Tetragonal VRhZn from first principles

VRhZn was modelled from VRuZn (P4/nmm; itself a constructed crystal) by replacing Ru by Rh.

How was it computed?
The DFT code relaxed the cell in r2SCAN, with the DFT code's soft PAW datasets, plane waves to 500 eV, Gaussian smearing of 0.1 eV. A copy was also relaxed with the hybrid HSE06, PBEsol and the machine-learned potential SevenNet-0.

Computing times, on virtual CPUs of a shared AMD EPYC server
Method | k-points | One run
r2SCAN | 12×12×4 | 48 s on 1 CPU
PBEsol | 12×12×4 | 33 s on 1 CPU
r2SCAN (second run) | 12×12×4 | 72 s on 1 CPU
HSE03 | 10×10×3 | 33 s on 4 CPUs
HSE06 | 10×10×3 | 31 s on 4 CPUs
SevenNet-0 | n/a | under 1 s on 1 CPU
One run is the wall time to compute the 6-atom cell from scratch, at fixed geometry with those k-points, plus any analysis of its bands, orbitals and charges, which differs between methods.

HSE06 tends to make a metal's bands too wide and its moments too large, so a GGA is often nearer to measurement. The density of states is a broadened average over interpolated bands, and can be 20% or more from the value at the Fermi level itself.

What does the calculation predict?
Property | Method and value
Formation energy (eV/atom) | r2SCAN gives −0.421, HSE06 gives −0.516, PBEsol gives −0.374, SevenNet-0 gives −0.473
Volume per atom (Å³) | r2SCAN gives 13.39, HSE06 gives 13.45, PBEsol gives 13.19, SevenNet-0 gives 13.31
Bulk modulus (GPa) | HSE06 gives 166, PBEsol gives 187, SevenNet-0 gives 227
Density of states at E_F (states/eV per atom) | r2SCAN gives 0.64, HSE06 gives 0.30, PBEsol gives 0.66
Shear modulus (GPa) | PBEsol gives 77, SevenNet-0 gives 30
Debye temperature from elasticity (K) | PBEsol gives 407, SevenNet-0 gives 261
Highest phonon at Γ (cm⁻¹) | r2SCAN gives 339, PBEsol gives 336, SevenNet-0 gives 306

It has no band gap in r2SCAN, and the states at the Fermi level are mainly V d and Rh d. It has none in HSE03 or HSE06 either.

What is known of its stability?
At 0 K, r2SCAN finds no imaginary vibration at the zone centre.

Where are the atoms?
The crystal is tetragonal (P4/nmm). Its primitive cell in POSCAR format:
VRhZn
1.0
2.9733 0 0
0 2.9733 0
0 0 9.0859
V Zn Rh
2 2 2
Direct
0.5 0 0.0838
0 0.5 0.9162
0.5 0 0.4163
0 0.5 0.5837
0.5 0 0.7579
0 0.5 0.2421